Relaxed structures: Rb2PdO2

Films of Rb2PdO2 with (010) faces were cut to different thicknesses. Each has the bulk's composition, and bare surfaces. Indices refer to the conventional cell of the ordered crystal (Cmc21). The in-plane lattice was held at the bulk's, and all atoms relaxed.

Rb2PdO2 (Cmc21), relaxed in PBEsol:
{"group": "Cmc2_1", "cell": {"a": 3.191, "b": 11.168, "c": 10.074}, "sites": [["O", "4a", 0, 0.037, 0.7401], ["O", "4a", 0, 0.205, 0.5614], ["Pd", "4a", 0, 0.3773, 0.1535], ["Rb", "4a", 0, 0.1019, 0.0024], ["Rb", "4a", 0, 0.3511, 0.8203]]}

Rb2PdO2 (Cmc21), relaxed in r2SCAN+D3(BJ):
{"group": "Cmc2_1", "cell": {"a": 3.194, "b": 11.144, "c": 10.117}, "sites": [["O", "4a", 0, 0.0377, 0.7422], ["O", "4a", 0, 0.2049, 0.5587], ["Pd", "4a", 0, 0.3767, 0.1534], ["Rb", "4a", 0, 0.099, 0.0032], ["Rb", "4a", 0, 0.3482, 0.8202]]}

The (010) surface of Rb2PdO2 (Cmc21), 5.6 Å film, relaxed in HSE06:
10
Lattice="10.129 0 0 0 3.1825 0 0 0 17.5834" pbc="T T F"
Rb 0.957 0 6.502
Rb 6.021 1.591 7.627
O 2.766 1.591 7.719
O 9.276 1.591 7.717
Pd 3.489 0 8.793
Pd 8.554 0 8.791
O 4.212 1.591 9.866
O 7.831 1.591 9.864
Rb 0.957 1.591 9.957
Rb 6.022 0 11.081

The (010) surface of Rb2PdO2 (Cmc21), 5.6 Å film, relaxed in PBEsol:
10
Lattice="10.0723 0 0 0 3.1909 0 0 0 17.5834" pbc="T T F"
Rb 0.954 0 6.559
Rb 5.985 1.595 7.623
O 2.743 1.595 7.734
O 9.233 1.595 7.728
Pd 3.469 0 8.795
Pd 8.506 0 8.788
O 7.779 1.595 9.849
O 4.197 1.595 9.856
Rb 0.949 1.595 9.96
Rb 5.99 0 11.025

The (010) surface of Rb2PdO2 (Cmc21), 5.6 Å film, relaxed in r2SCAN:
10
Lattice="10.157 0 0 0 3.2045 0 0 0 17.5834" pbc="T T F"
Rb 0.96 0 6.514
Rb 6.037 1.602 7.628
O 2.779 1.602 7.708
O 9.297 1.602 7.705
Pd 3.499 0 8.793
Pd 8.577 0 8.79
O 4.218 1.602 9.878
O 7.857 1.602 9.876
Rb 0.958 1.602 9.956
Rb 6.039 0 11.069

The (010) surface of Rb2PdO2 (Cmc21), 5.6 Å film, relaxed in r2SCAN+D3(BJ):
10
Lattice="10.1202 0 0 0 3.1946 0 0 0 17.5834" pbc="T T F"
Rb 0.956 0 6.509
Rb 6.017 1.597 7.624
O 2.779 1.597 7.696
O 9.252 1.597 7.695
Pd 3.486 0 8.792
Pd 8.546 0 8.791
O 4.192 1.597 9.888
O 7.839 1.597 9.887
Rb 0.957 1.597 9.959
Rb 6.016 0 11.074

The (010) surface of Rb2PdO2 (Cmc21), 11.2 Å film, relaxed in HSE06:
20
Lattice="10.129 0 0 0 3.1825 0 0 0 23.1706" pbc="T T F"
Rb 1.525 0 6.844
O 9.603 1.591 6.99
Rb 5.266 1.591 7.452
Pd 8.509 0 7.652
O 7.536 1.591 8.529
O 2.829 1.591 8.788
Pd 3.564 0 9.892
Rb 0.028 1.591 9.9
Rb 6.885 0 10.583
O 4.34 1.591 10.965
O 9.404 0 12.206
Rb 1.82 1.591 12.587
Rb 5.092 0 13.27
Pd 8.628 1.591 13.279
O 7.893 0 14.382
O 2.471 0 14.642
Pd 3.444 1.591 15.519
Rb 0.201 0 15.719
O 4.539 0 16.181
Rb 6.59 1.591 16.327

The (010) surface of Rb2PdO2 (Cmc21), 11.2 Å film, relaxed in PBEsol:
20
Lattice="10.0723 0 0 0 3.1909 0 0 0 23.1706" pbc="T T F"
Rb 1.502 0 6.944
O 9.529 1.595 7.046
Rb 5.256 1.595 7.55
Pd 8.46 0 7.732
O 7.529 1.595 8.633
O 2.761 1.595 8.842
Pd 3.538 0 9.902
Rb 0.011 1.595 9.948
Rb 6.865 0 10.629
O 4.352 1.595 10.932
O 9.389 0 12.239
Rb 1.829 1.595 12.541
Rb 5.047 0 13.222
Pd 8.575 1.595 13.269
O 7.797 0 14.328
O 2.493 0 14.538
Pd 3.424 1.595 15.439
Rb 0.22 0 15.621
O 4.493 0 16.124
Rb 6.538 1.595 16.227

The (010) surface of Rb2PdO2 (Cmc21), 11.2 Å film, relaxed in r2SCAN:
20
Lattice="10.157 0 0 0 3.2045 0 0 0 23.1706" pbc="T T F"
Rb 1.519 0 6.881
O 9.61 1.602 6.994
Rb 5.295 1.602 7.518
Pd 8.525 0 7.684
O 7.584 1.602 8.601
O 2.789 1.602 8.816
Pd 3.57 0 9.896
Rb 0.016 1.602 9.914
Rb 6.923 0 10.631
O 4.392 1.602 10.942
O 9.471 0 12.229
Rb 1.844 1.602 12.539
Rb 5.094 0 13.257
Pd 8.648 1.602 13.275
O 7.867 0 14.355
O 2.506 0 14.569
Pd 3.447 1.602 15.487
Rb 0.217 0 15.652
O 4.531 0 16.177
Rb 6.598 1.602 16.29

The (010) surface of Rb2PdO2 (Cmc21), 11.2 Å film, relaxed in r2SCAN+D3(BJ):
20
Lattice="10.1202 0 0 0 3.1946 0 0 0 23.1706" pbc="T T F"
Rb 1.52 0 6.9
O 9.573 1.597 7.003
Rb 5.271 1.597 7.539
Pd 8.491 0 7.698
O 7.553 1.597 8.62
O 2.769 1.597 8.838
Pd 3.558 0 9.913
Rb 0.016 1.597 9.92
Rb 6.902 0 10.647
O 4.388 1.597 10.952
O 9.448 0 12.218
Rb 1.842 1.597 12.524
Rb 5.076 0 13.251
Pd 8.618 1.597 13.258
O 7.829 0 14.333
O 2.493 0 14.551
Pd 3.431 1.597 15.472
Rb 0.211 0 15.632
O 4.513 0 16.167
Rb 6.58 1.597 16.271

The (010) surface of Rb2PdO2 (Cmc21), 16.8 Å film, relaxed in HSE06:
30
Lattice="10.129 0 0 0 3.1825 0 0 0 28.7578" pbc="T T F"
Rb 1.537 0 6.767
O 9.62 1.591 6.971
Rb 5.321 1.591 7.348
Pd 8.528 0 7.641
O 7.549 1.591 8.512
O 2.914 1.591 8.667
Pd 3.532 0 9.841
Rb 0.161 1.591 9.851
Rb 6.863 0 10.547
O 4.185 1.591 10.994
O 9.6 0 12.121
Rb 1.784 1.591 12.77
Pd 8.595 1.591 12.97
Rb 4.914 0 13.179
O 7.621 0 13.845
O 2.556 0 14.913
Rb 9.979 0 15.579
Pd 3.531 1.591 15.788
Rb 6.848 1.591 15.988
O 4.535 0 16.637
O 9.249 1.591 17.764
Rb 1.798 0 18.21
Pd 8.597 0 18.917
Rb 5.225 1.591 18.907
O 7.979 1.591 20.091
O 2.485 1.591 20.246
Pd 3.463 0 21.116
Rb 0.256 1.591 21.409
O 4.555 1.591 21.787
Rb 6.601 0 21.99

The (010) surface of Rb2PdO2 (Cmc21), 16.8 Å film, relaxed in PBEsol:
30
Lattice="10.0723 0 0 0 3.1909 0 0 0 28.7578" pbc="T T F"
Rb 1.514 0 6.931
O 9.544 1.595 7.088
Rb 5.32 1.595 7.515
Pd 8.481 0 7.787
O 7.553 1.595 8.69
O 2.856 1.595 8.779
Pd 3.505 0 9.923
Rb 0.145 1.595 9.957
Rb 6.831 0 10.663
O 4.183 1.595 11.046
O 9.578 0 12.213
Rb 1.783 1.595 12.801
Pd 8.549 1.595 13.013
Rb 4.865 0 13.21
O 7.55 0 13.843
O 2.514 0 14.915
Rb 9.901 0 15.547
Pd 3.513 1.595 15.745
Rb 6.819 1.595 15.957
O 4.542 0 16.544
O 9.219 1.595 17.712
Rb 1.795 0 18.095
Pd 8.541 0 18.835
Rb 5.181 1.595 18.8
O 7.892 1.595 19.979
O 2.517 1.595 20.068
Pd 3.445 0 20.971
Rb 0.284 1.595 21.243
O 4.508 1.595 21.67
Rb 6.55 0 21.827

The (010) surface of Rb2PdO2 (Cmc21), 16.8 Å film, relaxed in r2SCAN:
30
Lattice="10.157 0 0 0 3.2045 0 0 0 28.7578" pbc="T T F"
Rb 1.527 0 6.84
O 9.62 1.602 7.011
Rb 5.358 1.602 7.455
Pd 8.543 0 7.717
O 7.604 1.602 8.635
O 2.879 1.602 8.723
Pd 3.534 0 9.884
Rb 0.147 1.602 9.899
Rb 6.878 0 10.639
O 4.227 1.602 11.02
O 9.668 0 12.179
Rb 1.809 1.602 12.769
Pd 8.626 1.602 12.99
Rb 4.914 0 13.221
O 7.617 0 13.835
O 2.539 0 14.923
Rb 9.993 0 15.536
Pd 3.548 1.602 15.767
Rb 6.887 1.602 15.988
O 4.589 0 16.578
O 9.306 1.602 17.737
Rb 1.8 0 18.119
Pd 8.612 0 18.874
Rb 5.226 1.602 18.859
O 7.958 1.602 20.035
O 2.525 1.602 20.122
Pd 3.464 0 21.041
Rb 0.28 1.602 21.303
O 4.541 1.602 21.747
Rb 6.605 0 21.918

The (010) surface of Rb2PdO2 (Cmc21), 16.8 Å film, relaxed in r2SCAN+D3(BJ):
30
Lattice="10.1202 0 0 0 3.1946 0 0 0 28.7578" pbc="T T F"
Rb 1.522 0 6.886
O 9.578 1.597 7.05
Rb 5.335 1.597 7.507
Pd 8.505 0 7.765
O 7.572 1.597 8.69
O 2.857 1.597 8.77
Pd 3.519 0 9.927
Rb 0.146 1.597 9.934
Rb 6.845 0 10.685
O 4.223 1.597 11.056
O 9.652 0 12.201
Rb 1.817 1.597 12.776
Pd 8.601 1.597 12.996
Rb 4.897 0 13.25
O 7.582 0 13.827
O 2.522 0 14.931
Rb 9.957 0 15.508
Pd 3.541 1.597 15.762
Rb 6.877 1.597 15.981
O 4.592 0 16.557
O 9.283 1.597 17.702
Rb 1.785 0 18.073
Pd 8.579 0 18.831
Rb 5.207 1.597 18.824
O 7.918 1.597 19.988
O 2.512 1.597 20.068
Pd 3.445 0 20.993
Rb 0.274 1.597 21.251
O 4.518 1.597 21.707
Rb 6.582 0 21.872

The (010) surface of Rb2PdO2 (Cmc21), 22.3 Å film, relaxed in HSE06:
40
Lattice="10.129 0 0 0 3.1825 0 0 0 34.345" pbc="T T F"
Rb 1.541 0 6.695
O 9.624 1.591 6.892
Rb 5.323 1.591 7.284
Pd 8.533 0 7.563
O 7.557 1.591 8.436
O 2.91 1.591 8.599
Pd 3.541 0 9.764
Rb 0.147 1.591 9.781
Rb 6.879 0 10.474
O 4.21 1.591 10.907
O 9.58 0 12.058
Rb 1.799 1.591 12.663
Pd 8.59 1.591 12.93
Rb 4.943 0 13.098
O 7.636 0 13.831
O 2.637 0 14.761
Rb 10.096 0 15.48
Pd 3.498 1.591 15.743
Rb 6.847 1.591 15.973
O 4.407 0 16.692
O 9.472 1.591 17.653
Rb 1.782 0 18.372
Pd 8.563 0 18.602
Rb 5.031 1.591 18.865
O 7.702 1.591 19.584
O 2.571 1.591 20.514
Rb 10.007 1.591 21.247
Pd 3.525 0 21.415
Rb 6.864 0 21.682
O 4.515 1.591 22.287
O 9.274 0 23.438
Rb 1.815 1.591 23.871
Rb 5.211 0 24.564
Pd 8.606 1.591 24.581
O 7.975 0 25.746
O 2.493 0 25.909
Pd 3.469 1.591 26.782
Rb 0.258 0 27.061
O 4.559 0 27.453
Rb 6.605 1.591 27.65

The (010) surface of Rb2PdO2 (Cmc21), 22.3 Å film, relaxed in PBEsol:
40
Lattice="10.0723 0 0 0 3.1909 0 0 0 34.345" pbc="T T F"
Rb 1.522 0 6.929
O 9.552 1.595 7.076
Rb 5.321 1.595 7.515
Pd 8.488 0 7.773
O 7.56 1.595 8.676
O 2.854 1.595 8.784
Pd 3.517 0 9.918
Rb 0.132 1.595 9.954
Rb 6.851 0 10.654
O 4.212 1.595 11.032
O 9.557 0 12.212
Rb 1.799 1.595 12.761
Pd 8.542 1.595 13.038
Rb 4.898 0 13.2
O 7.567 0 13.899
O 2.596 0 14.827
Rb 10.02 0 15.505
Pd 3.476 1.595 15.774
Rb 6.811 1.595 16.017
O 4.404 0 16.686
O 9.44 1.595 17.659
Rb 1.775 0 18.328
Pd 8.512 0 18.571
Rb 4.983 1.595 18.84
O 7.632 1.595 19.518
O 2.531 1.595 20.446
Rb 9.934 1.595 21.145
Pd 3.506 0 21.307
Rb 6.835 0 21.584
O 4.52 1.595 22.133
O 9.248 0 23.313
Rb 1.815 1.595 23.691
Rb 5.168 0 24.391
Pd 8.553 1.595 24.427
O 7.89 0 25.561
O 2.524 0 25.669
Pd 3.452 1.595 26.572
Rb 0.285 0 26.83
O 4.516 0 27.269
Rb 6.559 1.595 27.416

The (010) surface of Rb2PdO2 (Cmc21), 22.3 Å film, relaxed in r2SCAN:
40
Lattice="10.157 0 0 0 3.2045 0 0 0 34.345" pbc="T T F"
Rb 1.53 0 6.811
O 9.623 1.602 6.971
Rb 5.354 1.602 7.431
Pd 8.546 0 7.675
O 7.607 1.602 8.595
O 2.871 1.602 8.703
Pd 3.543 0 9.853
Rb 0.13 1.602 9.868
Rb 6.898 0 10.604
O 4.256 1.602 10.977
O 9.643 0 12.151
Rb 1.823 1.602 12.7
Pd 8.619 1.602 12.992
Rb 4.947 0 13.183
O 7.635 0 13.869
O 2.62 0 14.806
Rb 10.111 0 15.473
Pd 3.512 1.602 15.765
Rb 6.876 1.602 16.023
O 4.458 0 16.685
O 9.537 1.602 17.66
Rb 1.798 0 18.322
Pd 8.591 0 18.58
Rb 5.033 1.602 18.872
O 7.698 1.602 19.539
O 2.556 1.602 20.476
Rb 10.025 1.602 21.162
Pd 3.54 0 21.353
Rb 6.902 0 21.645
O 4.564 1.602 22.194
O 9.334 0 23.368
Rb 1.819 1.602 23.741
Rb 5.208 0 24.477
Pd 8.622 1.602 24.492
O 7.949 0 25.642
O 2.529 0 25.75
Pd 3.467 1.602 26.67
Rb 0.275 0 26.914
O 4.544 0 27.374
Rb 6.609 1.602 27.534

The (010) surface of Rb2PdO2 (Cmc21), 22.3 Å film, relaxed in r2SCAN+D3(BJ):
40
Lattice="10.1202 0 0 0 3.1946 0 0 0 34.345" pbc="T T F"
Rb 1.524 0 6.894
O 9.58 1.597 7.046
Rb 5.327 1.597 7.518
Pd 8.506 0 7.757
O 7.572 1.597 8.683
O 2.847 1.597 8.788
Pd 3.528 0 9.933
Rb 0.126 1.597 9.937
Rb 6.865 0 10.685
O 4.251 1.597 11.049
O 9.624 0 12.205
Rb 1.827 1.597 12.739
Pd 8.591 1.597 13.033
Rb 4.929 0 13.247
O 7.598 0 13.899
O 2.599 0 14.846
Rb 10.072 0 15.477
Pd 3.506 1.597 15.787
Rb 6.861 1.597 16.051
O 4.469 0 16.686
O 9.529 1.597 17.659
Rb 1.801 0 18.294
Pd 8.566 0 18.558
Rb 5.012 1.597 18.868
O 7.659 1.597 19.499
O 2.538 1.597 20.446
Rb 9.989 1.597 21.098
Pd 3.531 0 21.312
Rb 6.887 0 21.605
O 4.564 1.597 22.14
O 9.311 0 23.296
Rb 1.805 1.597 23.66
Rb 5.186 0 24.408
Pd 8.588 1.597 24.412
O 7.907 0 25.557
O 2.512 0 25.662
Pd 3.445 1.597 26.588
Rb 0.267 0 26.827
O 4.52 0 27.299
Rb 6.584 1.597 27.451
